Relaxed surfaces of TiGe3Co4 (P4/mmm)

Miller indices refer to the conventional cell with roughly a = 4.1 Å, c = 5.8 Å. A slab's termination, or an adsorbate's site, needn't be the most stable one. Unless it was free, the lattice is the bulk crystal's, which may come from another functional.

A (100) slab (12 Co, 9 Ge and 3 Ti atoms, net moment 10 μB), relaxed in r2SCAN with the first 12 atoms held:
24
Lattice="4.1126 0 0 0 5.7501 0 0 0 24.9815" pbc="T T F"
Ge 0 2.875 5.843
Ti 0 0 6.129
Co 2.056 1.556 6.311
Co 2.056 4.194 6.311
Ge 2.056 0 8.135
Co 0 1.447 8.176
Ge 2.056 2.875 8.221
Co 0 4.303 8.176
Ti 0 0 10.213
Co 2.056 1.455 10.213
Ge 0 2.875 10.213
Co 2.056 4.295 10.213
Ge 2.056 2.875 12.245
Ge 2.056 0 12.271
Co 0 1.475 12.25
Co 0 4.275 12.25
Ti 0 0 14.324
Co 2.056 1.49 14.257
Ge 0 2.875 14.345
Co 2.056 4.26 14.257
Ge 2.056 0 16.289
Co 0 1.46 16.276
Co 0 4.29 16.276
Ge 2.056 2.875 16.569

A (100) slab with H added as an adsorbate (24 Co, 18 Ge, 1 H and 6 Ti atoms, net moment 20.8 μB), relaxed in r2SCAN with the first 24 atoms held:
49
Lattice="4.1126 5.7501 0 -4.1126 5.7501 0 0 0 24.9815" pbc="T T F"
Ge -2.056 2.875 5.903
Ge 2.056 2.875 5.903
Co 0 1.46 6.191
Co 0 4.29 6.191
Ge -2.056 5.75 6.179
Ge 2.056 5.75 6.179
Co 0 7.21 6.191
Co 0 10.04 6.191
Ti 0 0 8.142
Ge 0 2.875 8.126
Ti 0 5.75 8.142
Ge 0 8.625 8.126
Co -2.056 4.263 8.211
Co 2.056 4.263 8.211
Co -2.056 7.237 8.211
Co 2.056 7.237 8.211
Co 0 1.455 10.213
Ge -2.056 2.875 10.213
Ge 2.056 2.875 10.213
Co 0 4.295 10.213
Ge -2.056 5.75 10.213
Ge 2.056 5.75 10.213
Co 0 7.205 10.213
Co 0 10.045 10.213
Co 2.058 4.28 12.242
Co 2.058 7.22 12.242
Ge 0.002 2.875 12.254
Co -2.054 4.288 12.258
Ti -4.106 5.75 12.264
Ti -0.003 5.75 12.264
Co -2.054 7.212 12.257
Ge 0.002 8.625 12.254
Co -0.004 1.449 14.306
Ge 2.059 2.894 14.266
Co 0.012 4.302 14.305
Ge -2.053 5.75 14.336
Ge 2.061 5.75 14.269
Co 0.012 7.199 14.305
Ge 2.059 8.606 14.267
Co -0.004 10.052 14.306
Co -2.05 4.181 16.166
Co 2.062 4.265 16.188
Co 2.062 7.235 16.189
Co -2.05 7.32 16.166
Ti -4.077 5.75 16.356
Ti -0.027 5.75 16.356
Ge 0.005 2.874 16.633
Ge 0.005 8.626 16.633
H 2.063 5.75 17.112

A (100) slab (24 Co, 18 Ge and 6 Ti atoms, net moment 20.2 μB), relaxed in r2SCAN with the first 24 atoms held:
48
Lattice="4.1126 5.7501 0 -4.1126 5.7501 0 0 0 24.9815" pbc="T T F"
Ge -2.056 2.875 5.903
Ge 2.056 2.875 5.903
Co 0 1.46 6.191
Co 0 4.29 6.191
Ge -2.056 5.75 6.179
Ge 2.056 5.75 6.179
Co 0 7.21 6.191
Co 0 10.04 6.191
Ti 0 0 8.142
Ge 0 2.875 8.126
Ti 0 5.75 8.142
Ge 0 8.625 8.126
Co -2.056 4.263 8.211
Co 2.056 4.263 8.211
Co -2.056 7.237 8.211
Co 2.056 7.237 8.211
Co 0 1.455 10.213
Ge -2.056 2.875 10.213
Ge 2.056 2.875 10.213
Co 0 4.295 10.213
Ge -2.056 5.75 10.213
Ge 2.056 5.75 10.213
Co 0 7.205 10.213
Co 0 10.045 10.213
Ge 0 2.875 12.249
Co -2.056 4.287 12.25
Co 2.056 4.287 12.249
Co -2.056 7.213 12.249
Co 2.056 7.214 12.249
Ge 0 8.625 12.249
Ti 0.001 0 12.269
Ti 0 5.75 12.268
Ge -2.056 2.875 14.25
Ge 2.056 2.875 14.249
Co 0 1.451 14.291
Co 0 4.299 14.291
Ge -2.056 5.75 14.337
Ge 2.057 5.75 14.333
Co 0 7.201 14.291
Co 0 10.049 14.291
Co -2.056 4.193 16.161
Co 2.057 4.199 16.162
Co -2.056 7.308 16.161
Co 2.057 7.301 16.162
Ti -0.001 0 16.339
Ti 0.001 5.75 16.339
Ge 0 2.875 16.631
Ge 0 8.625 16.631

A (100) slab with O added as an adsorbate (24 Co, 18 Ge, 1 O and 6 Ti atoms, net moment 20.5 μB), relaxed in r2SCAN with the first 24 atoms held:
49
Lattice="4.1126 5.7501 0 -4.1126 5.7501 0 0 0 24.9815" pbc="T T F"
Ge -2.056 2.875 5.903
Ge 2.056 2.875 5.903
Co 0 1.46 6.191
Co 0 4.29 6.191
Ge -2.056 5.75 6.179
Ge 2.056 5.75 6.179
Co 0 7.21 6.191
Co 0 10.04 6.191
Ti 0 0 8.142
Ge 0 2.875 8.126
Ti 0 5.75 8.142
Ge 0 8.625 8.126
Co -2.056 4.263 8.211
Co 2.056 4.263 8.211
Co -2.056 7.237 8.211
Co 2.056 7.237 8.211
Co 0 1.455 10.213
Ge -2.056 2.875 10.213
Ge 2.056 2.875 10.213
Co 0 4.295 10.213
Ge -2.056 5.75 10.213
Ge 2.056 5.75 10.213
Co 0 7.205 10.213
Co 0 10.045 10.213
Co -2.056 4.258 12.23
Co -2.056 7.243 12.23
Ge 0 2.875 12.264
Co 2.056 4.311 12.263
Ti -4.111 5.75 12.267
Ti -0.002 5.75 12.267
Co 2.056 7.189 12.263
Ge 0 8.625 12.264
Ge 2.056 2.935 14.239
Ge -2.056 5.75 14.247
Ge 2.056 8.565 14.239
Co 0.042 1.433 14.313
Co -0.042 4.317 14.313
Co -0.042 7.183 14.313
Co 0.042 10.067 14.313
Ge 2.056 5.75 14.376
Co -2.056 4.027 16.159
Co 2.056 4.249 16.186
Co 2.056 7.252 16.186
Co -2.056 7.473 16.159
Ti -3.929 5.75 16.423
Ti -0.184 5.75 16.423
Ge 0 2.875 16.608
Ge 0 8.625 16.608
O -2.056 5.75 17.17
